Relaxed crystal structures

VRh2 (Pnma), relaxed in r2SCAN:
{"group": "Pnma", "cell": {"a": 5.178, "b": 4.104, "c": 7.684}, "sites": [["V", "4c", 0.1856, 0.25, 0.1104], ["Rh", "4c", 0.0435, 0.25, 0.7945], ["Rh", "4c", 0.16, 0.25, 0.436]]}

VRh2 (Cmcm), relaxed in r2SCAN:
{"group": "Cmcm", "cell": {"a": 8.174, "b": 4.679, "c": 4.258}, "sites": [["V", "4c", 0, 0.3191, 0.25], ["Rh", "8g", 0.3353, 0.3302, 0.25]]}
